Relaxed crystal structures

CsCu3TiSe4 (P21/m), relaxed in r2SCAN:
{"group": "P2_1/m", "cell": {"a": 5.785, "b": 7.794, "c": 10.367, "beta": 105.94}, "sites": [["Cs", "2e", 0.1985, 0.25, 0.3798], ["Cu", "2e", 0.6545, 0.25, 0.8073], ["Cu", "4f", 0.2798, 0.5073, 0.0028], ["Ti", "2e", 0.1474, 0.25, 0.7971], ["Se", "2e", 0.0238, 0.25, 0.0058], ["Se", "2e", 0.8072, 0.25, 0.6117], ["Se", "4f", 0.3883, 0.5028, 0.7918]]}

CsCu4Se3 (P4/mmm), relaxed in r2SCAN:
{"group": "P4/mmm", "cell": {"a": 4.063, "c": 10.226}, "sites": [["Cs", "1a", 0, 0, 0], ["Cu", "4i", 0, 0.5, 0.3504], ["Se", "1b", 0, 0, 0.5], ["Se", "2h", 0.5, 0.5, 0.2228]]}

Cs3Cu8Se6 (C2/m), relaxed in r2SCAN:
{"group": "C2/m", "cell": {"a": 19.127, "b": 4.029, "c": 10.502, "beta": 108.97}, "sites": [["Cs", "2a", 0, 0, 0], ["Cs", "4i", 0.1924, 0, 0.308], ["Cu", "4i", 0.8033, 0, 0.089], ["Cu", "4i", 0.397, 0, 0.2165], ["Cu", "4i", 0.4248, 0, 0.4625], ["Cu", "4i", 0.9825, 0, 0.3662], ["Se", "4i", 0.665, 0, 0.0179], ["Se", "4i", 0.8515, 0, 0.3451], ["Se", "4i", 0.5339, 0, 0.2996]]}

CsCuSe (P4/nmm), relaxed in r2SCAN:
{"group": "P4/nmm", "origin": 1, "cell": {"a": 4.415, "c": 8.436}, "sites": [["Cu", "2a", 0, 0, 0], ["Se", "2c", 0, 0.5, 0.1532], ["Cs", "2c", 0, 0.5, 0.6664]]}

Cs2Cu3Se3 (P4/nmm), relaxed in r2SCAN:
{"group": "P4/nmm", "origin": 1, "cell": {"a": 4.176, "c": 23.434}, "sites": [["Cu", "2a", 0, 0, 0], ["Cu", "4f", 0, 0, 0.3014], ["Se", "2c", 0, 0.5, 0.0563], ["Cs", "2c", 0, 0.5, 0.8484], ["Se", "2c", 0, 0.5, 0.2463], ["Se", "2c", 0, 0.5, 0.6371], ["Cs", "2c", 0, 0.5, 0.4337]]}

CsCu2Se2 (I4/m), relaxed in r2SCAN:
{"group": "I4/m", "cell": {"a": 15.758, "c": 4.185}, "sites": [["Cs", "8h", 0.0405, 0.2038, 0.5], ["Cu", "8h", 0.2827, 0.1993, 0.5], ["Cu", "8h", 0.1367, 0.426, 0.5], ["Se", "8h", 0.2193, 0.1438, 0], ["Se", "8h", 0.0797, 0.3789, 0]]}

CsCuZnSe2 (I4/m), relaxed in r2SCAN:
{"group": "I4/m", "cell": {"a": 16.15, "c": 4.18}, "sites": [["Cs", "8h", 0.0439, 0.1959, 0.5], ["Cu", "8h", 0.2667, 0.2087, 0.5], ["Zn", "8h", 0.1349, 0.4258, 0.5], ["Se", "8h", 0.2211, 0.1378, 0], ["Se", "8h", 0.078, 0.3662, 0]]}

Cs4Cu4Se5 (C2/m), no spin, relaxed in r2SCAN:
{"group": "C2/m", "cell": {"a": 23.999, "b": 4.089, "c": 8.127, "beta": 99.39}, "sites": [["Se", "2a", 0, 0, 0], ["Cs", "4i", 0.5976, 0, 0.2849], ["Cs", "4i", 0.6, 0, 0.818], ["Se", "4i", 0.1932, 0, 0.1006], ["Se", "4i", 0.1889, 0, 0.5923], ["Cu", "4i", 0.7516, 0, 0.1299], ["Cu", "4i", 0.7481, 0, 0.6202]]}

Cs3Cu3Se4 (Immm), relaxed in r2SCAN:
{"group": "Immm", "cell": {"a": 12.037, "b": 4.009, "c": 24.617}, "sites": [["Se", "4e", 0.301, 0, 0], ["Cs", "4i", 0, 0, 0.4167], ["Cs", "8m", 0.3252, 0, 0.3985], ["Se", "4i", 0, 0, 0.1905], ["Se", "8m", 0.337, 0, 0.193], ["Cu", "4j", 0.5, 0, 0.2519], ["Cu", "8m", 0.1675, 0, 0.2491]]}

Cs3Cu3Se4 (Immm), no spin, relaxed in r2SCAN:
{"group": "Immm", "cell": {"a": 12.284, "b": 4.21, "c": 23.964}, "sites": [["Se", "4e", 0.4023, 0, 0], ["Cs", "4i", 0, 0, 0.3899], ["Cs", "8m", 0.306, 0, 0.3895], ["Se", "4i", 0, 0, 0.1797], ["Se", "8m", 0.3393, 0, 0.1998], ["Cu", "4j", 0.5, 0, 0.2613], ["Cu", "8m", 0.1583, 0, 0.2451]]}

CsCu3Se2 (C2/m), relaxed in r2SCAN:
{"group": "C2/m", "cell": {"a": 15.335, "b": 4.04, "c": 8.945, "beta": 110.14}, "sites": [["Cs", "4i", 0.6393, 0, 0.5454], ["Cu", "4i", 0.8104, 0, 0.0493], ["Cu", "4i", 0.9171, 0, 0.8883], ["Cu", "4i", 0.4405, 0, 0.0842], ["Se", "4i", 0.3089, 0, 0.835], ["Se", "4i", 0.9735, 0, 0.2472]]}

Cs4Cu4Se5 (C2/m), relaxed in r2SCAN:
{"group": "C2/m", "cell": {"a": 24.023, "b": 4.092, "c": 8.126, "beta": 99.42}, "sites": [["Se", "2a", 0, 0, 0], ["Cs", "4i", 0.5981, 0, 0.2849], ["Cs", "4i", 0.6001, 0, 0.8177], ["Se", "4i", 0.1932, 0, 0.1002], ["Se", "4i", 0.189, 0, 0.5923], ["Cu", "4i", 0.7515, 0, 0.1298], ["Cu", "4i", 0.7483, 0, 0.6205]]}
